Relaxed surfaces of CsAs4O6F (C2/m)

Miller indices refer to the conventional cell with roughly a = 5.3 Å, b = 9.1 Å, c = 8.9 Å, beta = 102.5°. A slab's termination, or an adsorbate's site, needn't be the most stable one. Unless it was free, the lattice is the bulk crystal's, which may come from another functional.

A (001) slab (16 As, 4 Cs, 4 F and 24 O atoms), relaxed in r2SCAN+rVV10 with the first 26 atoms held:
48
Lattice="5.2576 0 0 0.017 9.1161 0 0 0 33.7345" pbc="T T F"
Cs 0 0 12.529
Cs 2.637 4.558 12.529
O 3.97 2.238 14.493
O 1.349 2.331 14.468
O 5.219 4.557 14.493
O 1.35 6.796 14.493
O 3.986 6.889 14.468
O 2.599 9.115 14.493
As 2.602 1.504 15.442
As 0.007 3.006 15.442
As 5.24 6.062 15.442
As 2.644 7.564 15.442
F 0.483 0.835 16.867
F 3.121 5.393 16.867
As 3.622 0.166 18.293
As 3.597 3.223 18.293
As 1.001 4.724 18.293
As 0.977 7.781 18.293
O 3.642 1.672 19.241
O 4.891 3.991 19.241
O 1.022 6.23 19.241
O 2.271 8.549 19.241
O 2.255 3.897 19.266
O 4.892 8.455 19.266
Cs 0.966 1.67 21.206
Cs 3.604 6.228 21.206
F 5.266 8.317 9.107
As 2.636 1.491 9.61
As 0.007 3.137 9.588
As 0.011 6.334 9.575
As 2.641 7.616 9.699
O 1.329 2.311 10.513
O 3.944 2.306 10.515
O 5.265 4.588 10.526
O 2.628 0.032 10.646
O 1.369 6.786 10.658
O 3.909 6.784 10.658
O 0.976 6.196 23.088
O 2.251 8.559 23.076
O 4.969 8.56 23.077
O 3.596 1.641 23.208
O 2.274 3.918 23.221
O 4.918 3.922 23.219
As 0.98 7.728 24.035
As 3.597 3.091 24.147
As 0.968 4.737 24.125
As 3.609 9.01 24.159
F 3.612 7.028 24.628

A (001) slab (24 As, 6 Cs, 6 F and 36 O atoms), relaxed in r2SCAN+rVV10 with the first 26 atoms held:
72
Lattice="5.2576 0 0 0.017 9.1161 0 0 0 42.4117" pbc="T T F"
F 0.483 0.835 16.867
F 3.121 5.393 16.867
As 3.622 0.166 18.293
As 3.597 3.223 18.293
As 1.001 4.724 18.293
As 0.977 7.781 18.293
O 3.642 1.672 19.241
O 4.891 3.991 19.241
O 1.022 6.23 19.241
O 2.271 8.549 19.241
O 2.255 3.897 19.266
O 4.892 8.455 19.266
Cs 0.966 1.67 21.206
Cs 3.604 6.228 21.206
O 2.315 4.001 23.145
O 4.953 8.56 23.145
O 3.548 1.669 23.171
O 4.936 3.908 23.171
O 0.928 6.227 23.171
O 2.316 8.466 23.171
As 3.594 0.118 24.119
As 3.569 3.174 24.119
As 0.973 4.676 24.119
As 0.949 7.732 24.119
F 1.45 2.506 25.544
F 4.087 7.064 25.544
F 5.269 8.32 9.075
As 0.014 6.337 9.544
As 2.637 1.495 9.571
As 0.009 3.144 9.553
As 2.643 7.617 9.664
O 1.331 2.314 10.476
O 3.945 2.31 10.478
O 0.01 4.592 10.496
O 2.63 0.036 10.607
O 1.373 6.789 10.625
O 3.911 6.787 10.625
Cs 0.002 0.012 12.469
Cs 2.64 4.56 12.503
O 2.584 0.004 14.422
O 3.972 2.242 14.426
O 1.347 2.329 14.406
O 5.223 4.562 14.429
O 1.352 6.802 14.425
O 3.987 6.89 14.405
As 2.607 1.506 15.39
As 0.007 3.012 15.393
As 5.246 6.068 15.391
As 2.645 7.571 15.389
As 1.925 0.327 27.023
As 4.582 1.831 27.021
As 4.563 4.887 27.019
As 1.963 6.393 27.022
O 0.584 1.009 28.007
O 3.218 1.097 27.987
O 4.605 3.337 27.983
O 3.223 5.57 28.005
O 0.598 5.656 27.986
O 1.986 7.894 27.99
Cs 1.93 3.339 29.909
Cs 4.568 7.887 29.942
O 0.659 1.111 31.786
O 3.197 1.11 31.786
O 1.94 7.862 31.804
O 4.56 3.307 31.916
O 0.625 5.589 31.934
O 3.239 5.584 31.935
As 1.927 0.282 32.747
As 1.933 6.403 32.841
As 4.557 1.562 32.868
As 4.561 4.755 32.859
F 4.576 8.695 33.336
